Relaxed structures from a DFT study of Si substituting for Ni at the Σ5 (210)[001] symmetric tilt grain boundary in CsCl-type NiAl

They can include metastable forms and reference structures, such as a clean host or a free molecule. Learned potentials proposed many of the starting structures, and made any amorphous part.

A bicrystal and its third vector (Al88Ni87Si), relaxed in r2SCAN:
176
Lattice="5.7275 6.4036 0.0017 -5.7275 6.4036 0.0015 0.0004 0.0072 28.8757" pbc="T T T"
Al -2.149 4.384 0.741
Al 0.714 4.385 0.743
Al 3.578 4.384 0.743
Al 0.715 10.787 0.745
Ni -3.579 6.162 1.604
Ni -0.718 6.164 1.607
Ni 2.144 6.163 1.606
Ni 5.012 6.162 1.605
Al 0.715 1.706 1.884
Al -2.149 8.112 1.887
Al 0.714 8.111 1.887
Al 3.578 8.108 1.884
Ni -0.717 3.597 2.629
Ni 2.143 3.601 2.635
Ni -0.718 10.005 2.635
Ni 2.149 10.003 2.635
Al -2.148 5.524 3.385
Al 0.712 5.525 3.386
Al 3.577 5.524 3.383
Al 0.717 11.927 3.386
Ni -0.715 1.097 3.917
Ni -3.582 7.504 3.92
Ni -0.72 7.509 3.927
Ni 2.147 7.503 3.918
Al -2.146 2.974 4.57
Al 0.713 2.975 4.573
Al -2.154 9.382 4.572
Al 0.716 9.381 4.572
Ni -3.575 4.869 5.259
Ni -0.717 4.87 5.262
Ni 2.14 4.875 5.26
Ni -0.718 11.279 5.26
Al -5.011 6.811 5.871
Al -2.15 6.811 5.87
Al 0.712 6.814 5.868
Al 3.579 6.813 5.868
Ni -0.714 2.313 6.474
Ni -3.585 8.717 6.477
Ni -0.722 8.723 6.473
Ni 2.152 8.719 6.471
Al -2.147 4.244 7.172
Al 0.716 4.245 7.174
Al 3.569 4.251 7.161
Al 0.72 10.654 7.162
Ni -3.576 6.179 7.809
Ni -0.717 6.176 7.807
Ni 2.142 6.188 7.803
Ni 5.01 6.181 7.805
Al 0.719 1.706 8.424
Al -2.148 8.106 8.416
Al 0.706 8.113 8.403
Al 3.579 8.114 8.421
Ni -0.722 10.027 9.044
Ni -0.712 3.637 9.096
Ni 2.154 3.639 9.101
Ni 2.138 10.05 9.097
Al -2.143 5.544 9.741
Al 0.717 5.543 9.742
Al 3.581 5.54 9.727
Al 0.706 11.945 9.739
Ni -0.71 1.066 10.346
Ni -3.549 7.478 10.343
Ni 2.096 7.505 10.31
Ni -0.708 7.479 10.363
Al -2.141 2.994 10.981
Al 0.707 2.981 10.991
Al -2.135 9.399 10.979
Al 0.699 9.42 10.973
Ni -3.579 4.876 11.699
Ni -0.706 4.881 11.694
Ni 2.152 4.855 11.699
Ni -0.734 11.312 11.774
Al 3.497 6.849 12.138
Al -4.962 6.817 12.22
Al -2.127 6.823 12.299
Al 0.724 6.816 12.314
Ni -3.593 8.709 12.824
Ni 2.141 8.747 12.816
Ni -0.692 8.755 12.833
Ni -0.732 2.242 12.876
Al 3.541 4.078 13.675
Al -2.139 4.177 13.671
Al 0.725 4.185 13.674
Al 0.741 10.575 13.693
Ni -3.576 6.102 14.077
Ni -0.71 6.09 14.097
Ni 2.271 6.09 14.065
Si 4.877 6.333 14.171
Al -3.611 8.398 15.199
Al -0.707 8.412 15.201
Al 2.176 8.421 15.189
Al -0.714 2.219 15.289
Ni -5.151 6.586 15.971
Ni -2.164 6.65 16.046
Ni 0.777 6.643 16.029
Ni 3.648 6.631 16.062
Al -3.585 4.707 16.327
Al 2.157 4.688 16.334
Al -0.709 4.749 16.367
Al -0.73 11.016 16.444
Ni -2.165 2.824 17.116
Ni 0.731 2.817 17.118
Ni -2.175 9.167 17.094
Ni 0.743 9.181 17.095
Al -3.611 7.259 17.813
Al -0.705 7.269 17.818
Al 2.158 7.279 17.848
Al -0.709 0.893 17.862
Ni -2.158 5.312 18.373
Ni 0.73 5.311 18.378
Ni 3.575 5.307 18.374
Ni 0.712 11.705 18.363
Al -0.715 3.438 19.041
Al 2.156 3.424 19.042
Al -0.719 9.813 19.036
Al 2.14 9.833 19.045
Ni 0.723 1.534 19.713
Ni -2.151 7.915 19.702
Ni 0.711 7.923 19.718
Ni 3.579 7.942 19.724
Al -3.586 5.985 20.322
Al -0.717 5.983 20.321
Al 2.151 5.989 20.332
Al 5.012 5.989 20.324
Ni -2.153 4.082 20.943
Ni 0.722 4.081 20.945
Ni 3.585 4.082 20.94
Ni 0.707 10.481 20.945
Al -0.713 2.146 21.626
Al -3.575 8.545 21.626
Al -0.721 8.543 21.625
Al 2.143 8.547 21.63
Ni -5.012 6.605 22.262
Ni -2.149 6.6 22.261
Ni 0.713 6.602 22.262
Ni 3.582 6.61 22.265
Al -3.583 4.683 22.888
Al -0.716 4.682 22.888
Al 2.15 4.685 22.89
Al -0.717 11.088 22.892
Ni -2.15 2.744 23.543
Ni 0.72 2.745 23.544
Ni -2.148 9.147 23.545
Ni 0.711 9.147 23.548
Al -0.715 0.843 24.19
Al -3.579 7.244 24.192
Al -0.718 7.244 24.191
Al 2.146 7.245 24.191
Ni -2.148 5.33 24.825
Ni 0.714 5.333 24.827
Ni 3.579 5.335 24.827
Ni 0.717 11.737 24.829
Al -0.716 3.4 25.419
Al 2.147 3.402 25.422
Al -0.718 9.806 25.424
Al 2.147 9.804 25.422
Ni 0.716 1.512 26.136
Ni -2.148 7.918 26.136
Ni 0.714 7.918 26.136
Ni 3.579 7.915 26.136
Al -3.578 5.972 26.757
Al -0.717 5.972 26.755
Al 2.145 5.973 26.758
Al 5.012 5.972 26.757
Ni -2.146 4.045 27.257
Ni 0.713 4.046 27.259
Ni 3.577 4.049 27.259
Ni 0.718 10.451 27.26
Al -0.716 2.229 28.127
Al -3.58 8.634 28.129
Al -0.717 8.637 28.129
Al 2.147 8.633 28.128
Ni -5.011 6.723 28.532
Ni -2.146 6.725 28.531
Ni 0.712 6.725 28.531
Ni 3.579 6.722 28.531

A bicrystal and its third vector (Al44Ni43Si), relaxed in r2SCAN:
88
Lattice="5.7275 0 0.0019 2.8638 6.4036 0.0013 0.0093 0.0018 28.9131" pbc="T T T"
Al 3.577 4.399 0.745
Al 6.44 4.4 0.747
Ni 5.007 6.178 1.608
Ni 7.873 6.178 1.608
Al 3.576 1.721 1.889
Al 6.44 1.721 1.89
Ni 2.144 3.615 2.636
Ni 5.008 3.616 2.633
Al 3.575 5.537 3.387
Al 6.441 5.538 3.388
Ni 2.144 1.112 3.928
Ni 5.008 1.114 3.922
Al 3.576 2.988 4.568
Al 6.441 2.987 4.57
Ni 5.008 4.882 5.26
Ni 7.872 4.879 5.267
Al 0.712 0.413 5.867
Al 3.578 0.412 5.868
Ni 2.147 2.321 6.471
Ni 5.006 2.321 6.461
Al 3.585 4.247 7.167
Al 6.432 4.247 7.167
Ni 5.007 6.181 7.805
Ni 7.874 6.161 7.806
Al 3.595 1.702 8.408
Al 6.421 1.707 8.398
Ni 2.145 3.609 9.05
Ni 5.009 3.641 9.11
Al 3.571 5.534 9.75
Al 6.449 5.53 9.735
Ni 2.122 1.12 10.274
Ni 5.031 1.068 10.348
Al 3.578 3.003 10.989
Al 6.442 2.994 11.01
Ni 5.007 4.863 11.727
Ni 7.879 4.903 11.795
Al 3.506 0.439 12.106
Al 0.784 0.424 12.257
Ni 4.974 2.202 12.897
Ni 2.18 2.349 12.864
Al 6.403 4.063 13.661
Al 3.62 4.217 13.723
Ni 5.205 6.123 14.074
Si 7.689 6.341 14.181
Al 2.163 2.019 15.243
Al 5.025 2.202 15.322
Ni 0.624 0.156 15.922
Ni 3.662 0.247 16.101
Al 5.033 4.733 16.406
Al 2.154 4.639 16.494
Ni 3.588 2.777 17.174
Ni 6.462 2.794 17.156
Al 2.132 0.861 17.843
Al 5.055 0.869 17.885
Ni 3.601 5.304 18.405
Ni 6.449 5.334 18.422
Al 2.16 3.426 19.097
Al 5.027 3.428 19.085
Ni 0.735 1.529 19.749
Ni 3.589 1.52 19.748
Al 5.022 5.988 20.367
Al 7.893 5.986 20.369
Ni 3.596 4.076 20.997
Ni 6.456 4.083 20.989
Al 2.161 2.141 21.666
Al 5.027 2.14 21.664
Ni 0.73 0.201 22.304
Ni 3.594 0.2 22.302
Al 2.161 4.684 22.932
Al 5.027 4.684 22.934
Ni 3.594 2.743 23.585
Ni 6.457 2.742 23.591
Al 2.162 0.842 24.232
Al 5.026 0.842 24.232
Ni 3.594 5.336 24.868
Ni 6.458 5.335 24.87
Al 2.162 3.405 25.463
Al 5.026 3.404 25.463
Ni 0.731 1.518 26.176
Ni 3.593 1.519 26.174
Al 5.026 5.978 26.796
Al 7.89 5.978 26.801
Ni 3.594 4.053 27.299
Ni 6.457 4.053 27.301
Al 2.162 2.237 28.168
Al 5.026 2.235 28.168
Ni 0.732 0.325 28.569
Ni 3.593 0.326 28.57
